Relaxed structures: Fm-3m Au(100) on Cmcm KCuO2(010)

8 cells of Au(100) on 3 of KCuO2(010), with [001] along [100]; the film is strained by +4.6% and −1.4% in the plane and −2.7% along its normal. The learned potential PET-MAD placed the film on the substrate, for up to three pairs of terminations. DFT then relaxed up to 6 Å on each side of the interface, with the rest of the substrate held and the rest of the film rigid, and the same atoms of each slab alone.

The interface (Au48Cu24K24O48), relaxed in r2SCAN+rVV10:
144
Lattice="4.301 0 0 0 16.2189 0 0 0 48" pbc="T T F"
K 2.156 1.352 6.693
K 2.156 6.758 6.693
K 2.156 12.165 6.693
O 0.006 0.027 7.608
O 0.005 2.677 7.609
O 0.006 5.434 7.608
O 0.005 8.083 7.609
O 0.006 10.84 7.608
O 0.005 13.489 7.609
Cu 0.003 4.055 8.789
Cu 0.003 9.462 8.789
Cu 0.003 14.868 8.789
Cu 0.003 1.351 8.861
Cu 0.003 6.758 8.861
Cu 0.003 12.164 8.861
O 4.3 2.732 10.04
O 0.001 5.377 10.042
O 4.3 8.139 10.04
O 0.001 10.783 10.042
O 4.3 13.545 10.04
O 0.001 16.189 10.042
K 2.156 4.053 11.127
K 2.156 9.459 11.127
K 2.156 14.865 11.127
K 0 1.352 12.292
K 0 6.758 12.292
K 0 12.164 12.292
O 2.151 0.025 13.382
O 2.151 2.678 13.382
O 2.151 5.432 13.382
O 2.151 8.084 13.382
O 2.151 10.838 13.382
O 2.151 13.49 13.382
Cu 2.151 1.352 14.635
Cu 2.151 4.055 14.576
Cu 2.151 6.758 14.635
Cu 2.151 9.461 14.576
Cu 2.151 12.164 14.635
Cu 2.151 14.867 14.576
O 2.151 2.729 15.829
O 2.151 5.381 15.829
O 2.151 8.135 15.829
O 2.151 10.787 15.829
O 2.151 13.541 15.829
O 2.151 16.193 15.829
K 0 4.055 16.919
K 0 9.461 16.919
K 0 14.867 16.919
K 2.151 1.352 18.087
K 2.151 6.758 18.087
K 2.151 12.164 18.087
O 0 0.025 19.177
O 0 2.678 19.177
O 0 5.432 19.177
O 0 8.084 19.177
O 0 10.838 19.177
O 0 13.49 19.177
Cu 0 1.352 20.431
Cu 0 4.055 20.371
Cu 0 6.758 20.431
Cu 0 9.461 20.371
Cu 0 12.164 20.431
Cu 0 14.867 20.371
O 0 2.729 21.624
O 0 5.381 21.624
O 0 8.135 21.624
O 0 10.787 21.624
O 0 13.541 21.624
O 0 16.193 21.624
K 2.151 4.055 22.714
K 2.151 9.461 22.714
K 2.151 14.867 22.714
K 0.017 1.351 23.873
K 4.268 6.758 23.874
K 0.01 12.165 23.874
O 2.188 0.03 24.956
O 2.153 2.671 24.956
O 2.125 5.436 24.956
O 2.109 8.078 24.956
O 2.136 10.842 24.956
O 2.185 13.484 24.957
Cu 2.128 4.053 26.134
Cu 2.095 9.46 26.134
Cu 2.204 14.866 26.134
Cu 2.172 1.35 26.208
Cu 2.102 6.757 26.208
Cu 2.155 12.163 26.208
O 2.135 2.732 27.378
O 2.105 5.375 27.377
O 2.066 8.138 27.377
O 2.088 10.782 27.377
O 2.209 13.544 27.377
O 2.215 16.188 27.378
K 4.269 4.054 28.371
K 4.215 9.459 28.373
K 0.08 14.87 28.376
Au 0.951 0.931 31.303
Au 3.136 2.939 31.342
Au 1.112 5.012 31.348
Au 3.288 7.017 31.298
Au 3.207 11.076 31.327
Au 1.009 13.09 31.321
Au 1.148 9.027 31.359
Au 3.08 15.134 31.356
Au 3.14 0.933 33.316
Au 1.011 2.956 33.298
Au 3.229 4.993 33.298
Au 1.093 7.015 33.321
Au 3.253 9.038 33.304
Au 1.052 11.073 33.305
Au 3.17 13.096 33.306
Au 0.974 15.127 33.302
Au 1.017 0.934 35.317
Au 3.179 2.965 35.315
Au 1.052 4.983 35.316
Au 3.212 7.015 35.319
Au 1.064 9.046 35.32
Au 3.196 11.07 35.315
Au 1.029 13.099 35.315
Au 3.163 15.123 35.319
Au 3.188 0.933 37.335
Au 1.038 2.961 37.335
Au 3.188 4.988 37.335
Au 1.038 7.016 37.335
Au 3.188 9.043 37.335
Au 1.038 11.07 37.335
Au 3.188 13.098 37.335
Au 1.038 15.125 37.335
Au 1.035 0.932 39.349
Au 3.185 2.96 39.349
Au 1.035 4.987 39.349
Au 3.185 7.014 39.349
Au 1.035 9.042 39.349
Au 3.185 11.069 39.349
Au 1.035 13.097 39.349
Au 3.185 15.124 39.349
Au 3.188 0.932 41.332
Au 1.038 2.959 41.332
Au 3.188 4.987 41.332
Au 1.038 7.014 41.332
Au 3.188 9.041 41.332
Au 1.038 11.069 41.332
Au 3.188 13.096 41.332
Au 1.038 15.123 41.332

The strained slab of Fm-3m Au(100) alone (Au48), relaxed in r2SCAN+rVV10:
48
Lattice="4.301 0 0 0 16.2189 0 0 0 23.04" pbc="T T F"
Au 1.047 0.936 6.522
Au 3.194 2.959 6.521
Au 1.046 4.987 6.522
Au 3.196 7.017 6.521
Au 1.046 9.043 6.518
Au 3.201 11.068 6.519
Au 1.048 13.093 6.519
Au 3.201 15.125 6.523
Au 3.194 0.935 8.507
Au 1.036 2.961 8.505
Au 3.19 4.989 8.503
Au 1.039 7.017 8.502
Au 3.191 9.041 8.506
Au 1.044 11.068 8.505
Au 3.194 13.095 8.505
Au 1.044 15.122 8.501
Au 1.036 0.933 10.519
Au 3.185 2.962 10.519
Au 1.036 4.99 10.517
Au 3.186 7.014 10.518
Au 1.037 9.042 10.519
Au 3.19 11.07 10.519
Au 1.04 13.097 10.517
Au 3.189 15.124 10.517
Au 3.188 0.933 12.525
Au 1.038 2.961 12.525
Au 3.188 4.988 12.525
Au 1.038 7.015 12.525
Au 3.188 9.043 12.525
Au 1.038 11.07 12.525
Au 3.188 13.097 12.525
Au 1.038 15.125 12.525
Au 1.034 0.932 14.539
Au 3.185 2.959 14.539
Au 1.034 4.987 14.539
Au 3.185 7.014 14.539
Au 1.034 9.042 14.539
Au 3.185 11.069 14.539
Au 1.034 13.096 14.539
Au 3.185 15.124 14.539
Au 3.188 0.932 16.521
Au 1.037 2.959 16.521
Au 3.188 4.986 16.521
Au 1.037 7.014 16.521
Au 3.188 9.041 16.521
Au 1.037 11.069 16.521
Au 3.188 13.096 16.521
Au 1.037 15.123 16.521
